Relaxed structures from a DFT study of these cases:
- an In vacancy with added H near the interface of amorphous HfO2 on amorphous In2O3
- an In vacancy near the interface of amorphous HfO2 on amorphous In2O3

They can include metastable forms and reference structures, such as a clean host or a free molecule. Learned potentials proposed many of the starting structures, and made any amorphous part.

A periodic cell (HHf40In51O158, charge -1, net moment 1 μB), relaxed in r2SCAN:
250
Lattice="11 0 0 0 11 0 0 0 26.2338" pbc="T T T"
O 10.892 9.5 0.001
O 9.541 7.136 0.216
Hf 7.719 8.203 0.191
O 5.9 9.481 0.184
Hf 5.558 5.505 0.334
O 0.062 4.609 0.389
In 1.848 5.762 0.541
In 9.888 0.267 0.606
O 1.107 0.831 0.567
O 3.93 6.532 0.62
O 7.773 0.87 0.722
O 2.753 3.718 1.009
O 2.864 9.654 1.122
In 5.774 0.364 1.348
In 0.793 2.961 1.446
O 3.806 1.281 1.588
In 4.464 8.37 1.565
O 8.688 9.294 1.676
O 6.571 7.292 1.756
O 9.934 2.022 1.86
In 10.682 8.297 1.902
In 7.97 2.925 2.066
O 5.639 4.625 2.103
O 1.469 7.238 2.089
In 2.152 0.131 2.448
O 6.13 2.033 2.608
In 4.209 3.093 2.688
O 1.031 4.762 2.951
O 8.338 4.8 3.022
O 5.63 10.047 3.036
O 0.194 10.167 3.005
O 1.391 1.935 3.276
In 7.465 9.027 3.324
In 6.547 5.904 3.497
O 4.303 7.459 3.476
In 2.409 6.39 3.744
In 10.206 5.348 3.795
O 10.017 7.477 3.844
In 10.299 1.4 3.876
O 8.268 2.004 4.063
O 3.533 4.51 4.193
In 6.343 0.887 4.469
O 2.637 10.441 4.467
O 4.312 1.977 4.573
O 10.437 3.382 4.74
In 1.605 3.566 4.676
O 7.144 7.522 4.681
O 7.933 10.414 4.787
In 4.215 8.932 5.015
In 0.739 9.454 4.95
O 2.187 7.93 5.253
O 6.5 4.859 5.385
O 10.747 0.403 5.628
In 8.358 3.493 5.593
O 1.257 5.454 5.67
In 4.89 3.528 5.844
In 8.922 7.455 5.801
O 9.31 5.439 5.917
O 5.066 10.7 5.931
In 3.165 0.789 6.038
O 6.701 2.226 6.198
O 1.862 2.467 6.402
O 10.313 8.87 6.468
O 4.558 7.631 6.638
In 8.996 10.565 6.55
In 2.729 6.499 6.897
In 6.058 6.206 7.073
In 10.885 4.787 7.284
O 4.312 4.939 7.255
O 9.641 2.956 7.372
In 0.382 1.519 7.51
O 4.227 2.065 7.513
O 7.558 7.659 7.555
O 1.849 10.782 7.566
In 5.965 0.877 7.653
O 7.443 10.393 7.901
O 1.827 4.947 8.24
O 10.097 0.113 8.334
O 10.657 6.662 8.277
O 1.714 7.673 8.396
O 7.403 5.097 8.491
In 0.327 9.261 8.524
In 3.198 3.471 8.659
In 6.168 8.978 8.895
O 4.726 10.622 8.996
In 8.763 6.791 9.092
O 7.014 1.697 9.321
O 1.57 2.087 9.339
In 8.569 3.257 9.259
O 5.351 7.08 9.321
In 2.714 0.197 9.508
O 10.421 4.399 9.591
O 9.588 8.853 9.644
H 4.469 7.142 9.777
In 1.167 5.994 9.91
In 8.638 10.935 9.914
O 4.319 4.121 10.239
In 6.144 5.14 10.238
O 1.444 9.792 10.362
O 6.835 9.977 10.616
In 5.676 0.779 10.725
O 9.468 1.803 10.695
O 2.984 6.919 10.864
In 0.28 2.916 10.975
O 7.698 4.036 10.983
O 8.028 7.071 10.975
O 3.681 1.035 11.191
O 1.585 4.55 11.524
O 0.309 7.044 11.503
In 9.656 8.318 11.71
In 1.975 8.45 11.883
In 3.612 5.232 12.005
O 9.012 10.3 12.018
O 5.643 5.773 12.117
O 6.71 1.195 12.439
In 8.165 2.762 12.462
O 0.952 1.647 12.719
O 10.137 3.708 12.79
In 3.057 2.024 12.893
In 7.186 6.869 12.889
In 10.984 5.544 13.007
O 4.277 3.585 13.231
In 7.207 10.339 13.237
In 10.436 0.059 13.289
O 6.031 8.644 13.303
O 0.279 9.143 13.256
O 9.294 7.07 13.455
O 3.209 8.927 13.487
O 9.194 1.635 13.99
O 3.824 6.068 14.143
O 7.099 3.577 14.234
O 1.39 4.108 14.277
O 3.621 0.903 14.533
Hf 0.081 2.685 14.577
O 6.379 6.291 14.735
O 0.629 6.535 14.731
Hf 4.619 8.032 14.747
O 8.757 9.485 14.672
In 2.206 10.329 14.701
Hf 5.289 4.406 14.792
O 0.497 0.562 15.102
Hf 10.353 8.134 15.119
O 6.842 0.409 15.158
Hf 2.302 5.567 15.505
Hf 7.873 2.259 15.613
O 9.642 3.691 15.626
O 1.162 8.855 15.725
O 3.504 3.93 15.939
O 6.197 8.552 15.991
O 3.819 9.736 16.055
Hf 4.876 0.629 16.177
O 5.837 2.606 16.302
O 9.101 6.584 16.267
O 3.344 7.193 16.339
Hf 8.032 10.132 16.508
O 9.108 0.881 16.575
O 0.856 2.484 16.58
Hf 7.067 6.893 16.613
O 5.661 5.334 16.786
O 10.002 9.408 16.9
Hf 9.363 4.777 17.273
Hf 0.065 0.795 17.364
O 1.658 5.11 17.378
Hf 2.282 8.573 17.358
O 8.024 3.264 17.467
O 6.205 10.79 17.509
O 3.602 1.188 17.595
Hf 2.527 3.181 17.634
O 7.85 8.418 17.851
O 1.466 10.437 17.904
Hf 6.209 3.96 18.032
O 0.645 7.542 18.136
O 7.631 5.617 18.304
O 4.353 3.438 18.571
O 10.563 4.494 18.798
Hf 9.906 8.655 18.815
O 8.446 10.459 18.806
O 1.479 1.724 18.944
O 10.073 1.589 19.026
Hf 6.548 9.715 19.131
O 3.167 9.078 19.183
O 5.821 7.85 19.34
Hf 2.894 0.196 19.356
Hf 1.174 5.877 19.365
O 2.096 3.946 19.639
O 3.126 6.297 19.579
O 9.07 7.2 19.908
O 4.932 10.748 19.922
Hf 0.218 2.97 20.12
O 6.086 4.489 20.112
Hf 7.135 6.426 20.229
O 10.463 9.932 20.257
Hf 8.929 0.639 20.415
Hf 4.051 3.7 20.532
Hf 4.019 7.703 20.491
O 7.179 1.828 20.581
O 0.508 7.456 20.666
O 3.644 1.735 20.79
O 7.168 10.263 21.056
O 0.266 4.953 21.199
O 1.912 10.789 21.197
O 9.564 2.525 21.326
O 8.405 5.158 21.306
Hf 5.602 0.803 21.535
O 5.48 6.707 21.526
Hf 0.839 9.141 21.725
Hf 7.424 3.508 21.83
Hf 9.887 6.559 21.839
O 1.081 2.518 21.992
O 3.181 4.76 22.006
O 7.803 7.623 21.982
O 2.786 8.092 22.029
O 5.347 2.872 22.167
O 9.312 0.16 22.365
O 10.012 8.558 22.639
O 4.248 10.946 22.726
Hf 2.458 1.086 22.823
Hf 8.046 9.589 22.872
Hf 1.297 4.478 23.033
O 6.453 4.796 23.214
O 0.622 6.485 23.246
Hf 10.225 1.827 23.269
Hf 6.52 6.813 23.392
O 6.785 0.33 23.512
O 8.188 2.772 23.493
Hf 4.434 4.414 23.628
O 6.18 8.839 23.632
O 0.796 0.633 23.788
O 2.981 2.841 23.838
O 1.174 9.073 23.8
O 9.16 6.322 23.882
O 10.722 3.703 24.004
O 4.586 6.447 24
Hf 2.652 7.343 23.979
O 2.498 5.266 24.525
Hf 5.05 10.321 24.522
Hf 10.492 7.912 24.668
O 8.608 9.056 24.795
O 3.135 0.424 24.869
O 3.561 8.925 24.869
O 9.383 1.155 25.009
Hf 7.459 1.798 25.111
In 9.425 4.841 25.38
O 4.969 3.912 25.529
O 6.885 6.587 25.468
O 5.498 1.16 25.57
O 1.337 7.463 25.6
Hf 1.833 10.038 25.597
In 3.53 2.235 25.888
O 7.877 3.62 26.192

A periodic cell (HHf40In51O158, charge -1, net moment 1 μB), relaxed in r2SCAN:
250
Lattice="11 0 0 0 11 0 0 0 26.2338" pbc="T T T"
O 10.88 9.531 0.019
Hf 7.698 8.206 0.222
O 5.856 9.526 0.223
Hf 5.486 5.584 0.269
O 9.511 7.187 0.268
O 10.961 4.601 0.405
O 1.065 0.886 0.56
O 3.821 6.56 0.573
In 9.828 0.266 0.662
O 7.738 0.886 0.74
In 1.754 5.74 0.663
O 2.699 3.732 0.997
O 2.798 9.734 1.125
In 5.737 0.412 1.367
In 0.737 2.938 1.395
In 4.359 8.394 1.473
O 3.786 1.342 1.596
O 6.463 7.318 1.686
O 8.665 9.362 1.678
O 9.882 2.028 1.917
In 10.685 8.363 1.911
In 7.939 2.982 2.047
O 5.608 4.688 2.039
O 1.464 7.307 2.122
In 2.122 0.201 2.456
O 6.123 2.091 2.624
In 4.218 3.171 2.655
O 1.004 4.802 2.884
O 8.288 4.873 2.943
O 0.175 10.23 3.023
O 5.619 10.203 3.136
O 1.332 1.99 3.271
In 7.449 9.199 3.327
In 6.493 5.99 3.441
O 4.257 7.594 3.419
In 10.161 5.371 3.667
In 2.4 6.52 3.793
O 10.007 7.497 3.776
In 10.263 1.512 3.956
O 8.255 2.173 4.124
O 3.55 4.63 4.119
In 6.338 1.009 4.51
O 2.642 10.582 4.469
O 4.272 2.125 4.585
In 1.677 3.633 4.589
O 7.122 7.627 4.565
O 7.975 10.543 4.813
O 10.499 3.496 4.85
In 4.229 9.096 4.936
In 0.744 9.584 4.977
O 2.167 8.089 5.261
O 6.458 5.015 5.381
O 1.385 5.573 5.587
O 10.714 0.469 5.681
In 8.287 3.631 5.657
In 8.914 7.528 5.656
In 4.849 3.692 5.84
O 9.294 5.521 5.781
O 5.08 10.851 5.961
In 3.166 0.914 6.051
O 6.648 2.384 6.225
O 1.804 2.569 6.375
O 4.53 7.761 6.499
O 10.339 8.87 6.476
In 9.001 10.541 6.616
In 10.951 4.747 6.943
In 2.706 6.705 6.946
In 5.991 6.395 7.078
O 4.243 5.08 7.261
O 7.623 7.773 7.361
In 0.365 1.598 7.54
O 4.185 2.177 7.533
O 9.644 3.088 7.491
O 1.877 10.898 7.569
In 5.964 1.036 7.695
O 7.454 10.549 7.973
O 1.699 4.901 8.216
O 10.16 0.122 8.378
O 10.425 6.157 8.398
O 7.356 5.136 8.514
O 1.733 7.682 8.484
In 0.46 9.299 8.52
In 3.19 3.596 8.655
In 6.137 9.108 8.946
In 8.652 6.918 8.957
O 4.758 10.762 9.032
O 5.432 7.205 9.103
O 6.879 1.992 9.364
O 1.536 2.169 9.379
In 8.454 3.45 9.35
In 2.75 0.325 9.503
O 9.665 8.799 9.592
In 1.08 6.069 9.813
In 8.75 10.941 9.95
O 10.205 4.556 10.054
O 4.357 4.236 10.219
In 6.046 5.471 10.178
H 3.75 7.17 10.295
O 1.488 9.924 10.356
O 6.917 10.129 10.601
O 9.387 1.921 10.671
In 5.711 0.913 10.765
O 3.022 6.917 10.898
O 8.032 7.013 10.894
In 0.313 2.875 11.059
O 3.703 1.111 11.209
O 7.521 4.298 11.32
O 1.603 4.607 11.472
O 0.406 7.121 11.497
In 9.596 8.229 11.675
In 1.973 8.566 11.827
In 3.617 5.025 12.047
O 9.208 10.263 12.007
O 5.459 6.173 12.087
O 6.812 1.162 12.463
In 8.241 2.697 12.471
In 7.616 6.02 12.697
O 0.955 1.614 12.753
O 10.153 3.719 12.806
O 6.609 8.455 12.908
In 3.045 1.88 13.01
In 0.171 5.515 12.989
O 4.397 3.387 13.183
In 7.351 10.303 13.211
O 3.441 8.783 13.318
O 9.45 6.923 13.388
O 0.587 9.175 13.354
In 10.492 10.919 13.507
Hf 5.068 7.58 13.753
O 9.279 1.578 14.032
O 3.853 5.806 14.139
O 7.158 3.411 14.242
O 1.45 4.026 14.23
O 3.719 0.653 14.505
O 6.557 5.95 14.483
Hf 0.13 2.637 14.634
O 8.962 9.474 14.683
In 2.329 10.036 14.699
Hf 5.295 4.158 14.844
O 0.707 6.45 14.792
O 6.952 0.292 15.16
O 0.652 0.519 15.192
Hf 10.379 7.975 15.242
O 5.763 8.192 15.485
Hf 7.92 2.173 15.646
Hf 2.365 5.51 15.594
O 9.659 3.64 15.665
O 3.496 3.768 15.948
O 1.138 8.8 15.854
O 9.027 6.523 16.182
Hf 4.841 0.519 16.267
O 5.846 2.542 16.285
Hf 6.911 6.855 16.378
O 3.63 9.87 16.463
Hf 8.143 10.102 16.549
O 9.222 0.816 16.636
O 0.877 2.482 16.616
O 3.228 7.003 16.553
O 5.631 5.268 16.678
O 9.888 9.047 17.009
Hf 9.321 4.78 17.274
Hf 0.148 0.788 17.424
O 1.659 4.976 17.432
Hf 2.395 8.514 17.412
O 8.013 3.232 17.485
O 7.329 8.458 17.53
O 6.303 10.86 17.509
O 3.581 1.188 17.665
Hf 2.549 3.102 17.684
Hf 6.218 3.973 18.03
O 7.562 5.648 18.238
O 0.713 7.403 18.161
O 1.207 10.252 18.217
O 4.377 3.462 18.583
O 10.522 4.473 18.808
O 8.528 10.249 18.839
O 10.056 1.551 19.049
O 1.464 1.664 18.968
Hf 10.248 8.666 18.997
Hf 6.549 9.682 19.104
O 3.165 9.009 19.316
Hf 2.875 0.127 19.416
Hf 1.213 5.802 19.352
O 5.804 7.874 19.506
O 2.095 3.865 19.684
O 3.164 6.193 19.673
O 9.04 7.308 19.825
O 4.945 10.771 19.873
Hf 0.188 2.948 20.128
O 6.129 4.485 20.1
Hf 7.146 6.432 20.202
Hf 8.933 0.575 20.437
Hf 4.063 3.708 20.541
O 10.491 10.016 20.474
O 7.193 1.819 20.587
O 0.467 7.551 20.638
Hf 4.013 7.624 20.602
O 3.637 1.722 20.804
O 7.164 10.264 21.05
O 0.271 4.982 21.183
O 9.559 2.512 21.341
O 8.426 5.181 21.291
O 1.964 10.756 21.267
Hf 5.6 0.803 21.499
O 5.498 6.603 21.59
Hf 7.45 3.506 21.821
Hf 9.879 6.599 21.843
Hf 0.873 9.147 21.848
O 1.065 2.506 22.007
O 3.185 4.751 22.016
O 7.819 7.629 21.973
O 5.362 2.881 22.142
O 2.779 8.034 22.14
O 9.247 0.191 22.424
O 10.008 8.571 22.701
O 4.267 10.952 22.731
Hf 2.484 1.109 22.829
Hf 8.022 9.593 22.895
Hf 1.294 4.499 23.02
O 0.584 6.492 23.235
Hf 10.231 1.814 23.285
O 6.492 4.765 23.251
Hf 6.578 6.784 23.403
O 6.783 0.311 23.546
O 8.204 2.767 23.499
Hf 4.451 4.421 23.622
O 6.158 8.816 23.641
O 0.812 0.589 23.788
O 3.001 2.85 23.834
O 9.116 6.323 23.884
O 1.172 9.038 23.897
O 10.728 3.7 24
O 4.637 6.424 24.111
Hf 2.654 7.321 24.105
O 2.494 5.255 24.501
Hf 5.048 10.327 24.533
Hf 10.46 7.902 24.719
O 8.57 9.06 24.819
O 3.144 0.461 24.864
O 9.4 1.168 25.048
O 3.54 8.944 24.952
Hf 7.458 1.782 25.107
In 9.378 4.791 25.324
O 4.953 3.922 25.532
O 6.921 6.579 25.472
O 5.488 1.177 25.574
O 1.253 7.355 25.641
Hf 1.794 10.137 25.587
In 3.537 2.278 25.882
O 7.862 3.594 26.172

A periodic cell (HHf40In51O158, charge -1, net moment 1 μB), relaxed in r2SCAN:
250
Lattice="11 0 0 0 11 0 0 0 26.2338" pbc="T T T"
O 10.894 9.526 0.034
Hf 7.709 8.233 0.216
O 5.869 9.54 0.201
Hf 5.466 5.602 0.299
O 9.516 7.195 0.265
O 10.991 4.629 0.428
In 9.838 0.269 0.618
O 1.079 0.864 0.563
O 3.837 6.612 0.639
O 7.737 0.908 0.736
In 1.773 5.794 0.702
O 2.717 3.754 0.997
O 2.842 9.717 1.126
In 5.729 0.414 1.351
In 0.77 2.942 1.398
O 3.778 1.34 1.588
In 4.413 8.42 1.614
O 6.478 7.367 1.731
O 8.68 9.381 1.681
O 9.912 2.02 1.867
In 7.946 2.93 2.021
In 10.695 8.386 1.954
O 5.566 4.712 2.065
O 1.493 7.347 2.191
In 2.144 0.177 2.462
O 6.097 2.098 2.598
In 4.186 3.166 2.672
O 1.035 4.817 2.887
O 8.266 4.823 2.911
O 5.595 10.139 3.074
O 0.215 10.216 3.105
O 1.37 1.98 3.262
In 7.437 9.134 3.315
In 6.514 5.962 3.459
In 10.148 5.325 3.608
O 4.277 7.557 3.563
O 9.98 7.441 3.746
In 10.281 1.433 3.89
In 2.378 6.505 3.878
O 8.252 2.074 4.052
O 3.513 4.596 4.174
In 6.326 0.992 4.467
O 2.696 10.537 4.479
O 4.293 2.096 4.583
In 1.608 3.63 4.628
O 7.144 7.582 4.582
O 10.458 3.425 4.729
O 7.911 10.494 4.801
In 4.27 9.048 5.08
In 0.846 9.632 5.1
O 6.44 4.979 5.388
O 2.286 8.062 5.439
In 8.31 3.544 5.58
O 1.303 5.583 5.613
O 10.665 0.456 5.666
O 9.265 5.434 5.695
In 8.983 7.458 5.666
In 4.807 3.704 5.838
O 5.085 10.851 5.967
In 3.172 0.921 6.054
O 6.658 2.36 6.17
O 1.79 2.515 6.364
O 10.388 8.854 6.459
In 8.966 10.475 6.574
O 4.711 7.999 6.904
In 10.825 4.818 7.019
In 6.088 6.299 7.115
In 2.661 6.679 7.087
O 4.227 5.186 7.233
O 7.683 7.735 7.275
O 9.635 3.011 7.392
In 0.316 1.532 7.498
O 4.218 2.287 7.509
O 1.828 10.827 7.475
In 5.967 1.06 7.634
O 7.375 10.477 7.912
O 1.663 4.896 8.172
O 10.293 6.46 8.224
O 10.1 0.013 8.354
O 7.423 4.961 8.498
In 5.825 9.046 8.519
In 0.322 9.111 8.556
In 3.133 3.589 8.714
O 1.772 7.627 8.691
O 4.598 10.791 8.892
In 8.46 6.932 9.061
O 6.036 7.104 9.219
O 1.506 2.12 9.317
In 8.546 3.301 9.309
O 6.909 1.826 9.366
In 2.587 0.252 9.464
In 0.741 5.919 9.728
O 9.525 8.765 9.73
O 10.354 4.239 9.884
In 8.593 10.755 9.875
O 4.356 4.345 10.208
In 6.216 5.296 10.259
O 1.331 9.897 10.366
O 6.643 9.925 10.419
In 5.529 0.833 10.598
O 9.329 1.639 10.713
In 0.243 2.793 11.047
O 3.578 1.162 11.125
O 8.228 6.628 11.143
O 7.566 3.931 11.212
O 1.69 4.616 11.409
O 0.469 7.065 11.433
O 3.48 7.242 11.474
In 9.623 8.094 11.795
H 4.277 7.665 11.878
In 1.859 8.604 11.895
In 3.642 5.205 12.025
O 8.749 10.024 12.147
In 7.997 2.227 12.328
O 5.874 5.527 12.405
O 6.429 0.835 12.458
In 6.727 9.752 12.545
O 0.995 1.817 12.751
O 10.008 3.874 12.849
In 3.068 2.048 12.929
In 8.139 5.288 12.92
In 0.368 5.453 12.926
O 5.532 8.265 13.044
O 4.339 3.595 13.198
O 0.108 9.05 13.238
O 9.611 6.75 13.503
O 3.024 9.136 13.512
In 9.923 10.691 13.782
O 9.204 1.622 13.932
O 7.155 3.408 13.974
O 4.047 6.05 14.248
O 1.444 4.083 14.291
O 1.045 6.603 14.547
O 3.605 0.953 14.581
Hf 0.073 2.654 14.562
Hf 5.439 4.426 14.75
Hf 4.408 8.112 14.744
O 7.152 5.815 14.763
In 2.104 10.445 14.797
O 8.934 9.264 15.039
O 0.395 0.553 15.074
Hf 10.506 7.835 15.075
O 6.911 0.522 15.336
Hf 7.897 2.323 15.6
O 9.644 3.722 15.625
Hf 2.448 5.5 15.56
O 6.109 8.348 15.741
O 1.043 8.903 15.812
O 3.568 3.864 15.932
O 3.763 9.778 16.047
Hf 4.912 0.655 16.153
O 5.879 2.789 16.191
O 3.273 7.23 16.343
O 9.407 6.616 16.402
O 9.187 1.037 16.516
O 0.916 2.456 16.524
Hf 7.205 6.92 16.455
O 5.639 5.512 16.676
Hf 8.105 10.291 16.655
Hf 9.383 4.759 17.308
O 1.706 5.094 17.389
Hf 2.305 8.634 17.386
O 10.115 9.895 17.378
O 6.018 10.509 17.408
Hf 0.07 0.775 17.451
O 7.978 3.304 17.493
O 3.712 1.256 17.63
Hf 2.553 3.133 17.625
O 7.946 8.497 17.805
O 1.654 10.525 17.852
Hf 6.177 4.118 17.952
O 0.716 7.537 18.148
O 7.632 5.698 18.228
O 4.369 3.539 18.556
O 10.595 4.481 18.808
O 8.129 10.811 18.775
Hf 10.045 8.571 18.875
O 1.492 1.724 18.954
O 10.085 1.6 19.067
Hf 6.479 9.733 19.145
O 3.2 9.075 19.228
Hf 2.936 0.22 19.38
Hf 1.219 5.853 19.376
O 5.832 7.845 19.393
O 2.11 3.932 19.648
O 3.159 6.274 19.621
O 9.054 7.172 19.928
O 4.945 10.823 19.931
Hf 0.233 2.971 20.147
O 6.116 4.539 20.079
Hf 7.134 6.441 20.229
O 10.366 9.931 20.282
Hf 8.88 0.681 20.423
Hf 4.071 3.739 20.527
O 0.476 7.516 20.628
Hf 4.019 7.69 20.553
O 7.165 1.872 20.659
O 3.639 1.774 20.812
O 7.139 10.269 21.095
O 0.288 4.982 21.192
O 1.893 10.792 21.196
O 9.567 2.547 21.344
O 8.412 5.176 21.336
Hf 5.613 0.834 21.579
O 5.476 6.698 21.577
Hf 0.828 9.158 21.773
Hf 7.423 3.544 21.866
Hf 9.879 6.577 21.854
O 1.077 2.526 22.009
O 3.184 4.782 22
O 7.801 7.641 21.999
O 2.755 8.082 22.071
O 5.341 2.923 22.18
O 9.293 0.18 22.385
O 10.004 8.571 22.667
O 4.231 10.952 22.731
Hf 2.464 1.11 22.825
Hf 8.04 9.607 22.878
Hf 1.303 4.497 23.041
O 0.608 6.501 23.244
Hf 10.223 1.828 23.277
O 6.463 4.818 23.256
Hf 6.537 6.833 23.422
O 6.761 0.361 23.518
O 8.206 2.795 23.511
Hf 4.43 4.444 23.629
O 6.168 8.86 23.654
O 0.8 0.618 23.787
O 2.978 2.863 23.831
O 1.153 9.062 23.85
O 9.142 6.338 23.907
O 10.734 3.706 24.017
Hf 2.627 7.342 24.05
O 4.601 6.466 24.086
O 2.501 5.275 24.505
Hf 5.033 10.334 24.544
Hf 10.467 7.917 24.712
O 8.591 9.082 24.816
O 3.13 0.47 24.873
O 3.528 8.959 24.897
O 9.373 1.149 25.016
Hf 7.447 1.805 25.106
In 9.4 4.821 25.357
O 4.946 3.953 25.536
O 6.89 6.614 25.491
O 5.48 1.198 25.565
O 1.282 7.405 25.644
Hf 1.812 10.107 25.594
In 3.532 2.288 25.881
O 7.874 3.605 26.164

A periodic cell (HHf40In51O158), relaxed in r2SCAN:
250
Lattice="11 0 0 0 11 0 0 0 26.2338" pbc="T T T"
O 10.906 9.496 0.023
O 5.893 9.486 0.188
Hf 5.423 5.537 0.274
O 9.532 7.173 0.272
Hf 7.724 8.221 0.284
O 0.036 4.589 0.359
O 1.124 0.846 0.524
In 9.866 0.247 0.618
O 3.833 6.602 0.641
O 7.771 0.861 0.701
In 1.75 5.789 0.785
O 2.753 3.742 0.986
O 2.872 9.7 1.132
In 5.785 0.376 1.356
In 0.796 2.936 1.379
O 3.822 1.312 1.572
In 4.461 8.406 1.618
O 8.685 9.368 1.734
O 9.937 2.017 1.822
O 6.575 7.431 1.883
In 7.975 2.926 2.015
In 10.652 8.383 1.997
O 5.591 4.726 2.061
O 1.454 7.383 2.201
In 2.175 0.184 2.452
O 6.126 2.09 2.571
In 4.215 3.152 2.671
O 8.324 4.834 2.851
O 1.02 4.856 2.865
O 0.177 10.291 3.041
O 5.681 10.114 3.084
O 1.41 1.999 3.232
In 7.501 9.016 3.449
In 6.604 5.93 3.49
O 4.248 7.558 3.528
In 10.15 5.385 3.687
In 10.311 1.427 3.848
O 9.918 7.519 3.842
In 2.376 6.5 3.859
O 8.271 2.029 4.023
O 3.507 4.564 4.169
In 6.328 0.931 4.46
O 2.646 10.546 4.465
O 4.324 2.045 4.561
In 1.601 3.634 4.626
O 10.471 3.403 4.687
O 7.178 7.498 4.818
O 7.9 10.469 4.873
In 4.191 9.036 5.048
In 0.745 9.609 5.005
O 2.14 8.075 5.333
O 6.442 4.893 5.362
In 8.347 3.467 5.576
O 1.271 5.556 5.608
O 10.718 0.521 5.663
O 9.216 5.375 5.673
In 4.842 3.615 5.842
In 3.176 0.884 6.041
In 9.012 7.415 5.983
O 5.068 10.782 5.973
O 6.702 2.261 6.189
O 1.863 2.573 6.404
O 10.314 9.002 6.459
O 4.495 7.719 6.632
In 8.979 10.631 6.608
In 6.01 6.34 6.959
In 2.647 6.668 6.994
In 10.815 4.857 7.116
O 4.256 5.039 7.27
O 9.638 3.049 7.42
In 0.378 1.586 7.504
O 4.224 2.145 7.507
O 1.88 10.871 7.548
In 5.968 0.97 7.679
O 7.419 7.753 7.682
O 10.149 6.697 7.777
O 7.481 10.532 8.08
O 1.665 4.958 8.197
O 10.15 0.144 8.376
O 7.307 5.115 8.527
O 1.683 7.673 8.535
In 0.351 9.232 8.51
In 3.11 3.539 8.568
In 6.168 9.04 9.021
O 4.767 10.712 9.048
In 8.685 6.786 9.152
O 6.876 1.987 9.35
In 8.508 3.436 9.299
O 1.524 2.148 9.351
O 5.225 7.187 9.352
In 2.707 0.246 9.496
O 10.306 4.604 9.748
O 9.598 8.842 9.663
In 1.16 6.052 9.877
H 4.365 7.241 9.85
In 8.705 10.941 9.923
In 5.955 5.206 10.133
O 4.219 4.084 10.224
O 1.407 9.904 10.387
In 5.65 0.954 10.726
O 9.363 1.929 10.666
O 6.812 10.104 10.8
In 0.245 2.965 10.948
O 2.955 6.886 10.918
O 7.934 7.18 11.02
O 3.651 1.04 11.215
O 7.638 4.349 11.245
O 1.548 4.568 11.539
O 0.267 7.077 11.477
In 9.584 8.295 11.736
In 1.946 8.472 11.775
In 3.574 5.178 12.002
O 5.516 5.976 12.01
O 9.127 10.343 11.985
In 8.226 2.767 12.429
O 6.692 1.336 12.458
O 0.911 1.639 12.723
In 7.443 6.046 12.742
O 10.144 3.718 12.844
In 3.007 2.001 12.909
In 0.074 5.535 12.955
In 7.306 10.473 13.113
O 4.324 3.513 13.208
O 0.414 9.111 13.299
O 9.314 6.936 13.444
O 3.268 8.78 13.418
In 10.472 10.974 13.401
O 6.233 8.75 13.828
O 9.216 1.602 13.984
O 3.731 5.944 14.126
O 7.193 3.648 14.258
O 1.444 4.034 14.259
O 3.638 0.784 14.475
Hf 0.104 2.643 14.566
O 6.277 6.229 14.6
O 8.977 9.564 14.591
In 2.237 10.214 14.647
Hf 4.474 7.805 14.655
Hf 5.274 4.259 14.818
O 0.664 6.463 14.756
O 6.932 0.386 15.091
O 0.586 0.543 15.144
Hf 10.394 8.053 15.122
O 6.484 8.647 15.301
Hf 2.277 5.451 15.535
Hf 7.923 2.209 15.592
O 9.666 3.592 15.674
O 1.168 8.845 15.786
O 3.514 3.824 15.944
O 3.89 9.614 16.035
Hf 4.895 0.572 16.134
O 5.841 2.563 16.201
O 9.082 6.406 16.181
O 3.379 7.115 16.305
Hf 7.127 6.75 16.431
Hf 8.089 10.074 16.439
O 9.195 0.79 16.583
O 0.9 2.497 16.59
O 5.678 5.275 16.733
O 9.82 8.942 16.934
Hf 9.359 4.684 17.309
Hf 0.141 0.825 17.385
O 1.734 5.04 17.424
Hf 2.378 8.552 17.37
O 6.277 10.839 17.435
O 3.567 1.069 17.529
O 8.012 3.17 17.489
O 7.193 8.416 17.466
Hf 2.577 3.099 17.661
Hf 6.234 3.93 18.034
O 1.332 10.298 18.032
O 0.819 7.45 18.14
O 7.63 5.601 18.236
O 4.419 3.304 18.569
O 10.603 4.46 18.798
O 8.524 10.197 18.769
O 1.508 1.664 18.942
O 10.083 1.548 19.01
Hf 10.211 8.623 18.961
Hf 6.538 9.695 19.071
O 3.252 9.036 19.189
Hf 2.924 0.138 19.405
Hf 1.262 5.81 19.379
O 5.84 7.885 19.524
O 2.149 3.877 19.639
O 3.199 6.252 19.625
O 9.005 7.314 19.785
O 4.979 10.791 19.861
Hf 0.237 2.93 20.128
O 6.112 4.487 20.077
Hf 7.135 6.426 20.252
Hf 8.946 0.55 20.392
O 10.524 9.993 20.38
O 7.216 1.798 20.548
Hf 4.103 3.645 20.536
O 0.446 7.52 20.613
Hf 4.049 7.65 20.604
O 3.639 1.688 20.813
O 7.199 10.232 21.01
O 0.319 4.955 21.169
O 8.466 5.141 21.245
O 1.986 10.702 21.211
O 9.589 2.476 21.301
Hf 5.655 0.765 21.535
O 5.49 6.625 21.608
Hf 7.481 3.477 21.8
Hf 0.874 9.128 21.846
Hf 9.888 6.56 21.868
O 1.103 2.486 21.974
O 3.216 4.708 21.97
O 7.837 7.564 21.981
O 5.399 2.84 22.125
O 2.754 8.007 22.104
O 9.268 0.149 22.358
O 10.011 8.545 22.686
O 4.277 10.896 22.701
Hf 2.511 1.067 22.812
Hf 8.039 9.562 22.883
Hf 1.316 4.455 23.016
O 6.509 4.76 23.201
O 0.555 6.443 23.246
Hf 10.244 1.772 23.251
O 6.787 0.287 23.474
O 8.214 2.721 23.455
Hf 6.615 6.759 23.479
Hf 4.461 4.404 23.604
O 6.174 8.793 23.598
O 0.812 0.532 23.691
O 3.014 2.815 23.814
O 9.077 6.295 23.895
O 1.179 8.995 23.895
O 10.736 3.658 23.968
O 4.67 6.392 24.144
Hf 2.659 7.294 24.102
O 2.541 5.233 24.437
Hf 5.059 10.28 24.526
Hf 10.469 7.886 24.745
O 3.147 0.419 24.836
O 8.571 9.028 24.816
O 3.563 8.911 24.914
O 9.406 1.105 24.988
Hf 7.472 1.762 25.09
In 9.421 4.769 25.337
O 5.512 1.13 25.539
O 4.973 3.88 25.503
O 6.886 6.586 25.572
O 1.289 7.325 25.645
Hf 1.842 10.074 25.626
In 3.551 2.235 25.877
O 7.9 3.549 26.127
